Relaxed structures from a DFT study of H on Se's site in free-standing monolayer PdSe2 (pentagonal)

They can include metastable forms and reference structures, such as a clean host or a free molecule. Learned potentials proposed many of the starting structures, and made any amorphous part.

A slab (HPd24Se47, charge -1), relaxed in HSE06:
72
Lattice="17.0428 11.6918 0 -17.0428 11.6918 0 0 0 17" pbc="T T F"
Se -1.352 18.734 7.448
Se -2.863 15.938 7.819
Se -1.198 1.333 7.902
Se 10.138 7.23 7.942
Se -14.19 10.174 7.911
Se 14.51 10.277 7.899
Se -12.593 13.114 7.932
Se -2.812 4.291 8.004
Se -6.937 7.226 8.025
Se -1.223 7.214 8.031
Se 4.431 7.246 8.045
Se -2.834 10.126 8.002
Se -8.531 10.154 8.007
Se 8.577 10.173 8.03
Se -1.251 13.036 7.953
Se -6.926 13.075 7.974
Se 4.415 13.115 8.025
Se 10.139 13.074 8.02
Se -8.515 16.023 7.962
Se 8.518 16.015 8.016
Se 2.803 16.084 8.028
Se 4.371 18.979 8.016
Se 2.819 4.307 8.058
Se 2.838 10.173 8.065
Pd -3.478 18.184 8.456
Pd 10.844 9.468 8.63
Pd -0.646 15.3 8.611
Pd 2.073 18.345 8.625
Pd -0.599 3.564 8.744
Pd 5.061 3.635 8.722
Pd -3.451 6.524 8.737
Pd 7.916 6.559 8.716
Pd -12.003 9.5 8.737
Pd -6.311 9.46 8.742
Pd -14.809 12.38 8.662
Pd -9.147 12.397 8.712
Pd -3.474 12.362 8.702
Pd 7.915 12.401 8.75
Pd 13.63 12.397 8.659
Pd -6.302 15.315 8.691
Pd 10.748 15.306 8.744
Pd -0.236 22.66 8.74
Pd 2.218 6.539 8.794
Pd -9.168 6.554 8.751
Pd -0.617 9.453 8.767
Pd 5.072 9.482 8.76
Pd 2.203 12.42 8.765
Pd 5.027 15.355 8.751
Se -0.182 17.626 9.152
Se -3.886 20.46 9.194
Se 1.384 20.67 9.3
Se -11.383 11.739 9.436
Se 11.441 11.66 9.42
Se -9.755 14.633 9.43
Se -4.074 14.616 9.384
Se -5.647 17.553 9.406
Se -4.065 2.915 9.459
Se 1.592 2.866 9.501
Se -5.669 5.837 9.474
Se 0 5.808 9.5
Se 5.702 5.857 9.482
Se -9.784 8.787 9.484
Se -4.089 8.756 9.47
Se 1.595 8.774 9.527
Se 7.307 8.784 9.472
Se -5.69 11.696 9.456
Se -0.021 11.705 9.477
Se 5.686 11.72 9.471
Se 7.256 14.636 9.466
Se 1.542 14.671 9.451
Se 5.632 17.587 9.473
H -16.161 11.888 9.552

A slab (HPd24Se47, charge -2, net moment 1 μB), relaxed in r2SCAN+rVV10:
72
Lattice="16.9274 11.692 0 -16.9274 11.692 0 0 0 18" pbc="T T F"
Se -1.34 18.78 7.932
Se -14.105 10.199 8.243
Se -12.467 13.166 8.23
Se -1.192 1.386 8.276
Se 14.405 10.264 8.316
Se -2.854 15.94 8.263
Se -2.815 4.315 8.428
Se 10.068 7.236 8.356
Se -8.469 10.153 8.393
Se -1.225 13.037 8.422
Se -6.85 13.083 8.369
Se -8.462 16.037 8.372
Se 4.348 18.977 8.372
Se 2.78 4.334 8.482
Se -6.866 7.229 8.462
Se -1.201 7.234 8.497
Se 4.405 7.262 8.507
Se -2.822 10.134 8.468
Se 8.484 10.189 8.461
Se 4.385 13.108 8.508
Se 10.073 13.081 8.464
Se 8.451 16.016 8.46
Se 2.783 16.054 8.451
Se 2.798 10.175 8.563
Pd -3.47 18.186 8.91
Pd -14.672 12.413 9.043
Pd 2.071 18.343 9.028
Pd 5.029 3.654 9.134
Pd -11.927 9.505 9.092
Pd 10.747 9.467 9.067
Pd -9.079 12.398 9.094
Pd 13.543 12.4 9.095
Pd -6.258 15.319 9.129
Pd -0.641 15.305 9.082
Pd -0.22 22.661 9.098
Pd -0.606 3.591 9.17
Pd -3.424 6.535 9.221
Pd -9.1 6.561 9.186
Pd 7.857 6.563 9.165
Pd -6.265 9.467 9.195
Pd -3.451 12.367 9.176
Pd 7.857 12.406 9.232
Pd 4.998 15.348 9.213
Pd 10.676 15.308 9.207
Pd 2.199 6.549 9.279
Pd -0.618 9.462 9.276
Pd 5.033 9.484 9.262
Pd 2.175 12.418 9.279
Se -0.177 17.634 9.631
Se -3.883 20.458 9.638
Se 1.361 20.658 9.624
Se -11.33 11.753 9.784
Se -4.02 2.908 9.923
Se 1.573 2.859 9.942
Se -9.72 8.798 9.906
Se -5.671 11.704 9.924
Se 11.372 11.652 9.89
H -16.004 11.89 9.923
Se -9.682 14.622 9.855
Se -4.041 14.62 9.874
Se -5.631 17.556 9.87
Se 5.581 17.6 9.901
Se -5.638 5.833 9.967
Se -0.009 5.805 10.003
Se 5.656 5.853 9.969
Se -4.058 8.766 9.982
Se 7.27 8.78 9.959
Se -0.044 11.71 10.015
Se 5.645 11.717 10
Se 7.222 14.645 9.971
Se 1.542 14.678 9.953
Se 1.583 8.767 10.068

A slab (HPd24Se47, charge -2, net moment 1 μB), relaxed in r2SCAN+rVV10:
72
Lattice="16.9274 11.692 0 -16.9274 11.692 0 0 0 18" pbc="T T F"
Se -12.357 13.159 7.92
Se -14.116 10.15 8.089
Se 2.808 4.302 8.213
Se 4.432 7.251 8.249
Se -8.436 10.143 8.208
Se -6.808 13.093 8.19
Se -8.439 16.038 8.197
Se -1.227 7.191 8.31
Se 10.064 7.261 8.265
Se -2.828 10.146 8.285
Se 2.793 10.172 8.315
Se 8.43 10.197 8.343
Se 14.013 10.31 8.303
Se -1.209 13.095 8.296
Se -2.806 16.043 8.283
Se 4.382 18.94 8.259
Se -1.272 19.001 8.318
Se -6.842 7.206 8.359
Se 4.403 13.104 8.364
Se 2.795 16.033 8.358
Se 8.462 16.001 8.393
Se -2.843 4.212 8.478
Se 10.05 13.08 8.471
Se -1.191 1.152 8.841
Pd -14.592 12.404 8.763
Pd 5.068 3.641 8.884
Pd -11.895 9.495 8.896
Pd -9.034 12.394 8.898
Pd -0.677 21.277 8.924
Pd 2.223 6.524 8.995
Pd 7.847 6.552 9.004
Pd -0.623 9.44 9.047
Pd -6.242 9.461 9.037
Pd -3.426 12.389 9.025
Pd -6.242 15.324 8.984
Pd -0.613 3.518 9.127
Pd -3.419 6.502 9.128
Pd -9.082 6.556 9.079
Pd 5.006 9.469 9.064
Pd 10.63 9.47 9.108
Pd 2.188 12.398 9.094
Pd 7.808 12.406 9.149
Pd -0.608 15.331 9.074
Pd 5.01 15.336 9.112
Pd -3.463 18.255 9.053
Pd 2.168 18.29 9.056
Pd 10.656 15.306 9.227
H -15.971 11.88 9.306
Pd 13.417 12.386 9.37
Se -11.299 11.761 9.534
Se 1.634 2.801 9.694
Se -9.699 8.815 9.739
Se -9.664 14.613 9.664
Se 1.562 20.585 9.679
Se 0.042 5.777 9.771
Se 5.632 5.839 9.754
Se 1.584 8.733 9.797
Se -4.034 8.768 9.82
Se 7.217 8.758 9.811
Se -5.647 11.705 9.751
Se -0.027 11.676 9.813
Se -4.041 14.625 9.771
Se -5.682 17.547 9.793
Se -0.038 17.585 9.809
Se 5.609 17.588 9.81
Se -4.054 20.488 9.797
Se -5.633 5.849 9.92
Se 5.593 11.688 9.877
Se 1.587 14.631 9.867
Se 7.211 14.638 9.902
Se 11.179 11.655 10.019
Se -4.071 2.933 10.08

A slab (HPd24Se47, charge +1), relaxed in HSE06:
72
Lattice="17.0428 11.6918 0 -17.0428 11.6918 0 0 0 17" pbc="T T F"
Se 10.11 7.226 7.286
Se -2.831 10.131 7.329
Se 14.107 10.114 7.264
Se -14.285 10.228 7.312
Se 8.519 10.165 7.283
Se -1.236 13.085 7.325
Se 4.434 13.104 7.339
Se 10.145 13.105 7.304
Se -8.542 15.985 7.334
Se -2.852 15.993 7.277
Se 4.417 18.943 7.339
Se -1.231 18.96 7.322
Se 2.854 4.338 7.419
Se -6.902 7.202 7.398
Se -1.222 7.187 7.387
Se 4.436 7.251 7.359
Se -8.532 10.152 7.376
Se 2.839 10.174 7.361
Se -6.949 13.05 7.355
Se 2.828 16.049 7.388
Se 8.571 16.009 7.388
Se -2.715 4.189 7.539
Se -12.677 13.076 7.487
Pd 10.734 9.456 8.019
Pd 7.92 12.397 8.044
Pd -6.312 15.293 8.042
Pd -3.463 18.231 8.028
Pd -0.705 21.194 7.974
Pd 5.061 3.629 8.138
Pd -9.142 6.544 8.106
Pd -3.43 6.478 8.131
Pd 7.903 6.543 8.052
Pd 2.232 6.563 8.137
Pd -6.301 9.443 8.102
Pd -12.037 9.487 8.08
Pd -0.615 9.451 8.093
Pd 5.068 9.484 8.075
Pd -9.171 12.384 8.117
Pd -3.459 12.376 8.052
Pd 2.216 12.409 8.088
Pd -14.927 12.492 8.094
Pd -0.635 15.333 8.056
Pd 5.057 15.334 8.084
Pd 10.787 15.291 8.143
Pd 2.197 18.288 8.113
Pd 13.671 12.29 8.204
Se -0.795 0.999 8.271
Pd -0.495 3.561 8.359
Se 11.389 11.689 8.731
Se -5.68 17.529 8.745
Se 5.696 5.869 8.82
Se -4.069 8.737 8.797
Se -9.814 8.775 8.815
Se 7.299 8.789 8.779
Se -5.673 11.683 8.816
Se -0.009 11.701 8.808
Se 5.698 11.719 8.793
Se -4.084 14.614 8.765
Se 1.577 14.642 8.831
Se 7.284 14.619 8.81
Se -0.021 17.577 8.822
Se 5.668 17.566 8.817
Se -4.115 20.438 8.786
Se 1.505 20.558 8.778
Se -5.657 5.831 8.891
Se 0.02 5.856 8.907
Se 1.611 8.802 8.857
Se -11.388 11.678 8.894
Se -9.755 14.626 8.852
Se -4.04 2.846 8.958
Se 1.756 3 9.023
H -0.784 0.868 9.736

A slab (HPd24Se47, net moment 1 μB), relaxed in HSE06:
72
Lattice="17.0428 11.6918 0 -17.0428 11.6918 0 0 0 17" pbc="T T F"
Se -1.292 18.876 7.637
Se -14.196 10.164 7.705
Se -12.607 13.105 7.726
Se -2.893 15.932 7.672
Se -1.232 1.325 7.776
Se 10.127 7.264 7.769
Se -8.53 10.147 7.811
Se -2.842 10.132 7.821
Se 14.442 10.277 7.792
Se -1.235 13.044 7.788
Se -6.923 13.08 7.787
Se -8.519 16.02 7.764
Se -2.827 4.285 7.874
Se 2.812 4.304 7.862
Se -6.933 7.219 7.872
Se -1.231 7.211 7.859
Se 4.428 7.248 7.862
Se 2.839 10.17 7.906
Se 8.566 10.178 7.909
Se 4.436 13.099 7.898
Se 10.132 13.077 7.921
Se 8.519 16.008 7.9
Se 2.823 16.071 7.895
Se 4.396 18.947 7.859
Pd -3.453 18.203 8.37
Pd 5.056 3.627 8.518
Pd 7.912 6.554 8.534
Pd -12.003 9.49 8.539
Pd 10.823 9.479 8.534
Pd -14.825 12.374 8.453
Pd -9.148 12.395 8.507
Pd -3.464 12.376 8.526
Pd -6.306 15.319 8.507
Pd -0.666 15.299 8.475
Pd 2.126 18.331 8.534
Pd -0.606 3.561 8.589
Pd -3.454 6.529 8.589
Pd 2.214 6.534 8.612
Pd -9.163 6.555 8.61
Pd -6.31 9.462 8.564
Pd -0.625 9.452 8.588
Pd 5.067 9.474 8.614
Pd 2.209 12.41 8.613
Pd 7.908 12.399 8.648
Pd 13.605 12.404 8.58
Pd 5.036 15.34 8.635
Pd 10.746 15.311 8.639
Pd -0.267 22.651 8.59
Se -0.091 17.583 9.123
Se -3.922 20.479 9.14
Se 1.422 20.659 9.139
Se -11.387 11.733 9.224
Se -9.759 14.629 9.229
Se -4.09 14.619 9.232
Se -5.656 17.564 9.205
Se 1.597 2.861 9.312
Se -0.002 5.808 9.327
Se 5.698 5.845 9.287
Se -5.672 5.853 9.347
Se -9.783 8.802 9.306
Se -4.089 8.769 9.304
Se 7.297 8.765 9.328
Se -5.685 11.701 9.268
Se -0.018 11.698 9.312
Se 1.536 14.656 9.299
Se 5.647 17.58 9.347
Se -4.066 2.928 9.361
Se 1.585 8.766 9.354
Se 5.68 11.704 9.362
Se 11.406 11.678 9.354
H -16.174 11.887 9.359
Se 7.26 14.635 9.363

A slab (HPd24Se47, net moment 1 μB), relaxed in HSE06:
72
Lattice="17.0428 11.6918 0 -17.0428 11.6918 0 0 0 17" pbc="T T F"
Se 14.111 10.136 7.287
Se -14.229 10.212 7.312
Se -1.269 18.891 7.32
Se 8.517 10.161 7.437
Se -1.245 13.079 7.445
Se 4.44 13.092 7.429
Se 10.141 13.104 7.385
Se -2.861 15.978 7.406
Se 2.832 16.029 7.418
Se 8.548 16.019 7.434
Se 4.419 18.953 7.368
Se -2.794 4.254 7.49
Se -6.912 7.229 7.468
Se -1.211 7.227 7.53
Se 4.44 7.246 7.532
Se 10.102 7.227 7.457
Se -8.529 10.169 7.462
Se -2.84 10.15 7.458
Se 2.843 10.168 7.495
Se -12.646 13.127 7.544
Se -6.944 13.077 7.489
Se -8.549 16 7.512
Se 2.822 4.335 7.617
Pd -0.706 21.162 7.948
Pd -12.021 9.49 8.122
Pd 10.75 9.47 8.132
Pd -14.905 12.448 8.089
Pd -0.631 15.323 8.149
Pd 5.056 15.332 8.14
Pd -3.475 18.217 8.112
Pd 2.194 18.277 8.103
Pd -3.446 6.518 8.207
Pd -9.15 6.554 8.162
Pd 7.896 6.552 8.238
Pd -6.307 9.461 8.202
Pd -0.623 9.484 8.222
Pd 5.07 9.488 8.224
Se 16.714 11.905 8.247
Pd 13.666 12.346 8.191
Pd -9.166 12.391 8.226
Pd -3.466 12.383 8.189
Pd 2.223 12.412 8.19
Pd 7.926 12.402 8.158
Pd -6.315 15.31 8.21
Pd 10.762 15.301 8.191
Pd 5.05 3.645 8.31
Pd 2.224 6.583 8.314
Pd -0.596 3.664 8.363
Se 1.516 20.54 8.743
Se 11.434 11.709 8.794
Se -0.02 17.576 8.843
Se -4.079 20.452 8.828
Se -5.672 5.84 8.942
Se -9.809 8.779 8.89
Se -4.081 8.758 8.921
Se 7.295 8.8 8.946
Se -11.395 11.686 8.947
Se -5.681 11.69 8.942
Se 0.001 11.725 8.935
Se 5.7 11.734 8.91
Se -4.083 14.619 8.916
Se 7.281 14.637 8.881
Se 1.592 14.652 8.897
Se -5.677 17.544 8.917
Se 5.654 17.573 8.856
Se -4.05 2.902 8.959
Se 5.687 5.881 9.017
Se 1.594 8.819 8.998
Se -9.767 14.616 9.002
Se 1.6 2.895 9.059
Se 0.012 5.92 9.077
H 16.607 11.912 9.713

A slab (HPd24Se47, charge -1), relaxed in HSE06:
72
Lattice="17.0428 11.6918 0 -17.0428 11.6918 0 0 0 17" pbc="T T F"
Se -14.237 10.121 7.535
Se 10.123 7.222 7.579
Se -8.512 10.16 7.631
Se 8.518 10.165 7.584
Se -12.638 13.11 7.638
Se -6.918 13.083 7.635
Se 4.424 13.081 7.622
Se 10.128 13.089 7.631
Se -8.525 16.001 7.621
Se -2.825 16.018 7.641
Se 2.833 15.998 7.615
Se 8.533 16.008 7.615
Se 4.417 18.934 7.595
Se 2.796 4.293 7.742
Se -6.905 7.241 7.66
Se 4.425 7.226 7.651
Se -2.835 10.154 7.701
Se 2.823 10.155 7.656
Se 14.283 10.245 7.668
Se -1.241 13.087 7.673
Se -1.255 18.95 7.654
Se -2.821 4.298 7.777
Se -1.222 7.221 7.758
Se -1.094 1.273 8.13
Pd -14.869 12.349 8.248
Pd -9.141 6.547 8.343
Pd 7.902 6.546 8.339
Pd -11.988 9.485 8.301
Pd 10.74 9.462 8.306
Pd 7.9 12.394 8.335
Pd 5.059 15.312 8.339
Pd -0.527 21.184 8.303
Pd 5.053 3.624 8.388
Pd -6.301 9.475 8.402
Pd -0.618 9.471 8.447
Pd 5.055 9.465 8.356
Pd -9.151 12.393 8.351
Pd -3.462 12.396 8.403
Pd 2.215 12.394 8.388
Pd -6.304 15.319 8.361
Pd -0.617 15.325 8.398
Pd 10.738 15.312 8.402
Pd -3.465 18.244 8.364
Pd 2.204 18.236 8.358
Pd -3.454 6.542 8.465
Pd 2.224 6.543 8.458
Pd 13.57 12.389 8.503
Pd -0.607 3.641 8.571
Se -4.07 20.491 9.047
Se -5.69 5.85 9.147
Se 5.692 5.861 9.114
Se -9.778 8.775 9.075
Se 7.286 8.78 9.062
Se -11.381 11.702 9.062
Se -5.689 11.712 9.127
Se 5.684 11.698 9.077
Se 11.329 11.67 9.097
Se -9.768 14.619 9.094
Se -4.085 14.637 9.109
Se 1.611 14.633 9.116
Se 7.28 14.625 9.075
Se -5.698 17.557 9.088
Se -0.007 17.569 9.116
Se 5.675 17.551 9.054
Se 1.651 20.5 9.098
Se 1.588 2.829 9.195
Se -4.109 2.939 9.225
Se -4.091 8.784 9.171
Se 1.611 8.787 9.166
Se 0.002 11.712 9.15
Se 0.032 5.875 9.258
H -0.732 0.787 9.465

A slab (HPd24Se47, charge -2, net moment 1 μB), relaxed in HSE06:
72
Lattice="17.0428 11.6918 0 -17.0428 11.6918 0 0 0 17" pbc="T T F"
Se -1.367 18.749 7.471
Se -12.53 13.163 7.745
Se -1.246 1.371 7.815
Se -14.174 10.173 7.784
Se 14.438 10.273 7.828
Se -2.85 15.957 7.848
Se -2.844 4.314 7.948
Se 10.127 7.231 7.921
Se -8.511 10.153 7.94
Se -6.897 13.089 7.927
Se -8.504 16.037 7.931
Se 4.374 18.973 7.933
Se 2.819 4.323 7.992
Se -6.925 7.232 7.996
Se -1.223 7.233 8.019
Se 4.438 7.258 8.032
Se -2.833 10.14 8.014
Se 8.541 10.186 8.008
Se -1.245 13.048 7.983
Se 4.411 13.106 8.045
Se 10.119 13.077 8.007
Se 2.818 16.046 7.991
Se 8.509 16.015 7.994
Se 2.831 10.175 8.082
Pd -14.745 12.404 8.537
Pd -3.495 18.197 8.469
Pd 5.072 3.652 8.644
Pd -11.993 9.502 8.617
Pd 10.806 9.47 8.603
Pd -9.129 12.401 8.62
Pd 13.601 12.409 8.609
Pd -0.635 15.313 8.633
Pd 2.098 18.331 8.573
Pd -0.257 22.635 8.605
Pd -0.626 3.589 8.65
Pd -3.45 6.536 8.724
Pd -9.161 6.563 8.708
Pd 7.91 6.564 8.699
Pd -6.303 9.469 8.714
Pd -3.47 12.373 8.713
Pd -6.297 15.325 8.674
Pd 5.036 15.348 8.736
Pd 10.739 15.311 8.719
Pd 2.221 6.545 8.76
Pd -0.62 9.461 8.778
Pd 5.065 9.484 8.773
Pd 2.199 12.417 8.789
Pd 7.9 12.408 8.755
Se 1.408 20.637 9.149
Se -0.162 17.642 9.153
Se -3.933 20.484 9.159
Se -11.385 11.76 9.272
H -16.107 11.879 9.329
Se -4.071 2.925 9.416
Se 1.562 2.855 9.387
Se -5.668 5.838 9.449
Se -9.782 8.802 9.414
Se -5.695 11.706 9.432
Se 11.426 11.661 9.4
Se -9.756 14.625 9.361
Se -4.077 14.625 9.396
Se -5.667 17.563 9.402
Se 5.634 17.6 9.412
Se 0.01 5.803 9.457
Se 5.698 5.857 9.466
Se -4.093 8.767 9.476
Se 1.588 8.764 9.529
Se 7.302 8.785 9.464
Se -0.023 11.707 9.504
Se 5.682 11.72 9.498
Se 7.263 14.649 9.471
Se 1.561 14.676 9.455

A slab (HPd24Se47, charge +1), relaxed in rev-vdW-DF2:
72
Lattice="17.0348 11.7633 0 -17.0348 11.7633 0 0 0 18" pbc="T T F"
Se 14.057 10.187 7.735
Se -14.267 10.3 7.8
Se -2.845 16.095 7.844
Se -1.239 19.063 7.835
Se 2.845 4.371 7.936
Se -1.209 7.249 7.886
Se -6.91 7.261 7.897
Se 10.104 7.283 7.882
Se -8.535 10.227 7.888
Se -2.82 10.21 7.855
Se 8.496 10.236 7.88
Se -6.934 13.151 7.881
Se -1.218 13.174 7.904
Se 4.425 13.194 7.947
Se 10.132 13.197 7.851
Se -8.545 16.105 7.898
Se 8.55 16.111 7.937
Se 4.402 19.072 7.882
Se -2.743 4.23 7.962
Se 4.43 7.311 7.971
Se 2.827 10.243 7.974
Se -12.629 13.178 7.956
Se 2.81 16.157 7.983
Pd -0.739 21.358 8.474
Pd -3.435 6.526 8.62
Pd -6.299 9.505 8.638
Pd 10.734 9.529 8.616
Pd -12.032 9.554 8.628
Pd -3.455 12.451 8.631
Pd -14.914 12.569 8.561
Pd -6.309 15.394 8.634
Pd -3.466 18.338 8.602
Pd 5.057 3.654 8.701
Pd -9.144 6.59 8.668
Pd 2.211 6.591 8.726
Pd 7.893 6.59 8.677
Pd -0.613 9.503 8.687
Pd 5.061 9.548 8.722
Pd 13.673 12.377 8.713
Pd -9.161 12.464 8.67
Pd 2.205 12.485 8.732
Pd 7.917 12.478 8.666
Pd -0.63 15.429 8.676
Pd 5.05 15.438 8.702
Pd 10.786 15.393 8.694
Pd 2.177 18.421 8.692
Se -0.458 0.403 8.776
Pd -0.532 3.597 8.816
Se 11.408 11.773 9.319
Se 1.479 20.724 9.323
Se -5.657 5.875 9.443
Se -9.802 8.833 9.399
Se -4.062 8.781 9.36
Se -5.68 11.747 9.403
Se -4.077 14.694 9.387
Se -5.681 17.63 9.394
Se -0.046 17.698 9.439
Se 5.652 17.688 9.434
Se -4.087 20.567 9.365
Se -3.996 2.884 9.505
Se 1.707 2.98 9.543
Se -0.019 5.855 9.47
Se 5.683 5.889 9.473
Se 1.602 8.833 9.517
Se 7.3 8.839 9.45
Se -11.387 11.758 9.459
Se -0.03 11.759 9.464
Se 5.691 11.793 9.463
Se -9.75 14.703 9.456
Se 1.578 14.731 9.502
Se 7.287 14.716 9.451
H -0.508 0.398 10.265

A slab (HPd24Se47, net moment 1 μB), relaxed in r2SCAN+rVV10:
72
Lattice="16.9274 11.692 0 -16.9274 11.692 0 0 0 18" pbc="T T F"
Se -14.136 10.202 7.836
Se 13.998 10.152 7.807
Se -2.843 15.982 7.93
Se -1.254 18.903 7.854
Se -2.788 4.242 7.977
Se -6.866 7.218 8
Se -1.198 7.216 7.975
Se 10.04 7.23 7.984
Se 4.42 7.251 8.049
Se -2.822 10.15 7.95
Se -8.483 10.159 7.983
Se 2.812 10.169 8.045
Se 8.442 10.166 8.001
Se -12.52 13.114 8.012
Se -6.884 13.075 7.985
Se -1.216 13.081 7.977
Se 4.414 13.094 8.028
Se 10.071 13.092 7.978
Se -8.494 16.004 8.012
Se 2.803 16.029 8.017
Se 8.48 16.006 8.027
Se 4.396 18.944 7.951
Se 2.809 4.33 8.05
Pd -0.705 21.176 8.478
Pd -14.784 12.455 8.574
Se -0.335 0.266 8.724
Pd -3.414 6.513 8.701
Pd -11.936 9.487 8.691
Pd -6.262 9.453 8.731
Pd -0.615 9.459 8.746
Pd 10.667 9.464 8.715
Pd -3.437 12.378 8.715
Pd -6.269 15.304 8.735
Pd -0.628 15.323 8.722
Pd -3.454 18.217 8.662
Pd 2.171 18.281 8.702
Pd -0.598 3.615 8.836
Pd 5.023 3.635 8.798
Pd -9.087 6.546 8.754
Pd 7.84 6.545 8.778
Pd 2.202 6.555 8.798
Pd 5.029 9.48 8.801
Pd 13.563 12.339 8.762
Pd -9.098 12.386 8.753
Pd 2.197 12.402 8.785
Pd 7.861 12.395 8.771
Pd 5.021 15.329 8.766
Pd 10.702 15.291 8.772
Se 1.502 20.561 9.327
Se 11.337 11.686 9.425
Se -0.047 17.582 9.439
Se -4.032 20.45 9.403
Se -3.97 2.901 9.533
Se 1.605 2.897 9.55
Se -5.619 5.835 9.503
Se -0.012 5.845 9.529
Se -4.036 8.747 9.453
Se -9.728 8.778 9.479
Se 7.25 8.781 9.538
Se -11.321 11.691 9.503
Se -5.648 11.681 9.482
Se -0.027 11.695 9.514
Se 5.642 11.714 9.543
Se -9.69 14.61 9.538
Se -4.045 14.608 9.47
Se 1.576 14.64 9.524
Se 7.241 14.627 9.529
Se -5.649 17.532 9.481
Se 5.61 17.569 9.491
Se 5.633 5.86 9.564
Se 1.585 8.781 9.558
H 16.48 11.992 10.193

A slab (HPd24Se47, net moment 1 μB), relaxed in rev-vdW-DF2:
72
Lattice="17.0348 11.7633 0 -17.0348 11.7633 0 0 0 18" pbc="T T F"
Se 14.097 10.229 7.783
Se -14.222 10.275 7.828
Se -1.263 19.024 7.821
Se -2.835 10.217 7.938
Se 10.13 13.182 7.937
Se -2.857 16.086 7.903
Se 4.42 19.071 7.922
Se -2.791 4.277 7.976
Se -6.91 7.271 7.979
Se -1.208 7.267 7.966
Se 4.444 7.298 8.036
Se 10.099 7.278 7.957
Se -8.532 10.229 7.969
Se 2.832 10.234 8.019
Se 8.498 10.233 7.963
Se -12.601 13.201 8.009
Se -6.931 13.161 7.972
Se -1.228 13.166 7.952
Se 4.437 13.18 7.985
Se -8.545 16.106 7.998
Se 2.823 16.134 7.977
Se 8.539 16.113 7.991
Se 2.831 4.36 8.052
Pd -0.705 21.306 8.467
Pd -14.877 12.534 8.583
Pd -3.474 18.333 8.642
Se -0.337 0.267 8.731
Pd -9.144 6.589 8.736
Pd -3.435 6.556 8.7
Pd -12.011 9.549 8.685
Pd -6.3 9.515 8.728
Pd -0.618 9.52 8.743
Pd 10.734 9.525 8.689
Pd -3.458 12.456 8.709
Pd 7.911 12.474 8.74
Pd -6.307 15.401 8.728
Pd -0.63 15.419 8.702
Pd 5.052 15.425 8.734
Pd 2.185 18.396 8.683
Pd 5.057 3.66 8.806
Pd 2.218 6.598 8.802
Pd 7.89 6.589 8.769
Pd 5.061 9.541 8.784
Pd 13.65 12.421 8.751
Pd -9.154 12.464 8.754
Pd 2.212 12.481 8.762
Pd 10.77 15.388 8.752
Pd -0.597 3.64 8.852
Se 1.508 20.681 9.33
Se 11.406 11.759 9.408
Se -0.043 17.688 9.429
Se -4.063 20.576 9.39
Se -4.004 2.917 9.535
Se -5.652 5.869 9.504
Se -0.007 5.884 9.546
Se -9.792 8.829 9.48
Se -4.065 8.801 9.462
Se 7.294 8.838 9.53
Se -11.387 11.759 9.517
Se -5.679 11.753 9.491
Se -0.02 11.769 9.512
Se 5.682 11.788 9.525
Se -4.071 14.699 9.47
Se 1.586 14.73 9.509
Se 7.281 14.715 9.507
Se -5.679 17.641 9.476
Se 5.649 17.674 9.477
Se 1.614 2.913 9.577
Se 5.677 5.897 9.574
Se 1.595 8.838 9.566
Se -9.751 14.699 9.551
H 16.587 12.05 10.217

A slab (HPd24Se47, charge -1), relaxed in rev-vdW-DF2:
72
Lattice="17.0348 11.7633 0 -17.0348 11.7633 0 0 0 18" pbc="T T F"
Se -1.36 18.875 7.905
Se -14.205 10.245 8.318
Se -2.877 16.038 8.259
Se -1.168 1.349 8.382
Se 10.137 7.284 8.397
Se -8.529 10.221 8.423
Se 14.541 10.329 8.385
Se -1.242 13.12 8.418
Se -12.591 13.212 8.352
Se -6.913 13.162 8.399
Se -8.52 16.132 8.395
Se 4.364 19.097 8.436
Se -2.809 4.32 8.488
Se 2.802 4.351 8.521
Se -6.922 7.269 8.476
Se -1.213 7.266 8.52
Se 4.427 7.304 8.521
Se -2.835 10.19 8.47
Se 8.569 10.241 8.508
Se 4.414 13.199 8.504
Se 10.146 13.157 8.497
Se 8.514 16.113 8.478
Se 2.791 16.187 8.481
Se 2.825 10.245 8.561
Pd -3.486 18.292 8.941
Pd 10.846 9.522 9.13
Pd -14.808 12.46 9.118
Pd -0.654 15.399 9.095
Pd 2.062 18.465 9.084
Pd 5.056 3.66 9.192
Pd -9.165 6.594 9.221
Pd -3.45 6.563 9.248
Pd 7.909 6.599 9.201
Pd -6.31 9.517 9.217
Pd -12.005 9.56 9.171
Pd -3.475 12.434 9.188
Pd -9.146 12.472 9.157
Pd 13.643 12.461 9.171
Pd -6.304 15.409 9.158
Pd 5.02 15.45 9.244
Pd -0.208 22.786 9.231
Pd -0.592 3.589 9.261
Pd 2.213 6.583 9.315
Pd -0.619 9.513 9.288
Pd 5.068 9.542 9.277
Pd 2.197 12.502 9.283
Pd 7.914 12.476 9.261
Pd 10.747 15.396 9.25
Se -0.202 17.747 9.655
Se -3.879 20.56 9.724
Se 1.387 20.802 9.796
Se -11.391 11.804 9.907
Se -9.745 14.712 9.92
Se -4.073 14.699 9.895
Se -5.653 17.65 9.919
Se -4.05 2.915 9.998
Se 1.604 2.868 10.029
Se -5.676 5.866 10.01
Se 5.695 5.879 10.003
Se -9.784 8.842 9.961
Se -4.09 8.805 10.001
Se 7.31 8.824 10.011
Se 11.451 11.717 9.957
Se -5.702 11.764 9.96
Se -0.035 11.778 10.024
Se 5.681 11.787 10.019
Se 7.255 14.723 9.995
Se 1.533 14.769 9.981
Se 5.619 17.698 9.973
Se -0.007 5.837 10.059
Se 1.596 8.823 10.091
H -16.119 11.939 10.095
